Relaxed surfaces of CoSi (P213)

Miller indices refer to the conventional cell with roughly a = 4.4 Å. A slab's termination, or an adsorbate's site, needn't be the most stable one. Unless it was free, the lattice is the bulk crystal's, which may come from another functional.

A (100) slab (12 Co and 12 Si atoms), relaxed in r2SCAN:
24
Lattice="4.3795 0 0 0 4.3795 0 0 0 25.8794" pbc="T T F"
Si 1.694 1.802 7.103
Co 3.894 2.61 7.145
Si 3.951 0.417 7.724
Co 1.725 3.955 7.936
Co 2.63 1.722 9.223
Si 0.404 2.598 9.237
Si 2.607 3.965 10.049
Co 0.46 0.464 10.104
Si 1.779 1.776 11.439
Co 3.925 2.644 11.39
Si 3.97 0.408 12.249
Co 1.732 3.916 12.299
Co 2.648 1.726 13.58
Si 0.409 2.597 13.63
Si 2.6 3.966 14.441
Co 0.455 0.454 14.49
Si 1.772 1.775 15.831
Co 3.919 2.654 15.775
Si 3.976 0.408 16.642
Co 1.749 3.912 16.656
Co 2.654 1.765 17.943
Si 0.429 2.607 18.156
Co 0.486 0.421 18.734
Si 2.685 3.992 18.776

A (110) slab (16 Co and 16 Si atoms), relaxed in r2SCAN:
32
Lattice="4.3795 0 0 0 6.1936 0 0 0 26.0199" pbc="T T F"
Si 1.728 0.138 7.054
Co 3.897 0.673 7.649
Si 2.649 2.559 7.601
Co 0.504 3.023 8.283
Co 2.636 4.678 8.445
Si 0.398 5.181 8.982
Co 1.723 0.885 9.207
Si 3.965 1.548 9.728
Si 1.786 3.123 10.094
Co 3.917 3.758 10.686
Si 2.608 5.606 10.669
Co 0.471 0.001 11.339
Co 2.646 1.552 11.599
Si 0.409 2.126 12.231
Co 1.729 3.993 12.226
Si 3.97 4.648 12.809
Si 1.78 6.19 13.211
Co 3.918 0.653 13.794
Si 2.599 2.519 13.789
Co 0.456 3.093 14.421
Co 2.661 4.644 14.681
Co 1.727 0.887 15.334
Si 0.418 5.233 15.35
Si 3.976 1.522 15.926
Si 1.775 3.098 16.292
Co 3.913 3.76 16.813
Si 2.588 5.658 17.038
Co 0.447 6.161 17.575
Co 2.694 1.622 17.737
Si 0.459 2.086 18.419
Co 1.707 3.972 18.371
Si 3.918 4.507 18.966

A (201) slab (24 Co and 24 Si atoms), relaxed in r2SCAN:
48
Lattice="4.3795 0 0 0 9.7929 0 0 0 24.425" pbc="T T F"
Si 2.641 3.397 7.005
Si 1.692 0.793 7.24
Co 1.713 8.263 7.159
Co 2.669 5.661 7.281
Si 3.935 8.981 7.282
Si 0.451 6.373 7.431
Co 0.489 4.069 7.489
Co 3.877 1.565 7.617
Si 2.63 7.277 8.933
Co 1.698 2.301 9.007
Si 1.792 4.736 9.186
Co 2.637 9.588 9.164
Si 3.95 3.125 9.318
Co 0.489 8.046 9.419
Si 0.389 0.535 9.562
Co 3.953 5.522 9.558
Si 2.598 1.414 10.93
Co 1.744 6.228 10.943
Co 2.648 3.719 11.103
Si 1.79 8.624 11.179
Si 3.978 7.033 11.285
Co 0.455 2.175 11.363
Si 0.411 4.471 11.53
Co 3.925 9.425 11.516
Co 1.735 0.368 12.909
Si 2.601 5.322 12.895
Si 1.788 2.76 13.14
Co 2.645 7.618 13.062
Si 3.98 1.169 13.246
Co 0.459 6.074 13.322
Co 3.934 3.565 13.482
Si 0.408 8.379 13.495
Co 1.763 4.27 14.867
Si 2.579 9.258 14.863
Co 2.678 1.747 15.006
Si 1.76 6.668 15.107
Si 3.982 5.057 15.239
Co 0.448 0.205 15.261
Co 3.888 7.492 15.418
Si 0.44 2.516 15.492
Co 1.687 8.227 16.808
Co 2.679 5.724 16.936
Si 2.641 3.419 16.994
Si 1.745 0.812 17.143
Co 0.479 4.132 17.144
Si 3.882 9 17.185
Co 3.903 1.53 17.266
Si 0.451 6.395 17.42

A (210) slab (24 Co and 24 Si atoms), relaxed in r2SCAN:
48
Lattice="4.3795 0 0 0 9.7929 0 0 0 26.873" pbc="T T F"
Si 1.731 9.075 7.154
Co 3.918 9.378 7.856
Co 2.615 7.134 8.096
Si 2.662 1.41 8.377
Si 0.423 7.306 8.585
Si 1.805 5.174 8.959
Co 0.504 1.656 9.159
Co 1.705 9.151 9.411
Co 2.635 3.189 9.802
Co 3.95 5.529 9.753
Si 3.958 9.593 10.096
Si 2.601 7.268 10.353
Si 0.409 3.498 10.495
Si 1.778 1.191 10.918
Co 0.464 7.621 11.151
Co 1.73 5.256 11.289
Co 3.903 1.621 11.666
Co 2.641 9.017 11.874
Si 3.969 5.675 12.035
Si 2.598 3.382 12.227
Si 0.403 9.364 12.639
Si 1.774 7.019 12.915
Co 0.469 3.72 13.053
Co 1.719 1.351 13.206
Co 3.908 7.462 13.667
Co 2.659 5.094 13.82
Si 3.964 1.795 13.958
Si 2.592 9.242 14.234
Si 0.409 5.431 14.646
Si 1.78 3.139 14.838
Co 0.451 9.589 14.999
Co 1.714 7.193 15.207
Co 3.92 3.558 15.584
Co 2.654 1.193 15.722
Si 3.967 7.623 15.955
Si 2.599 5.316 16.378
Si 0.411 1.545 16.52
Si 1.768 9.013 16.777
Co 1.76 3.284 17.12
Co 0.445 5.624 17.071
Co 3.895 9.455 17.462
Co 2.694 7.158 17.714
Si 3.995 3.639 17.914
Si 2.613 1.508 18.288
Si 0.472 7.403 18.496
Co 0.426 1.68 18.777
Co 1.728 9.228 19.017
Si 3.921 9.532 19.719
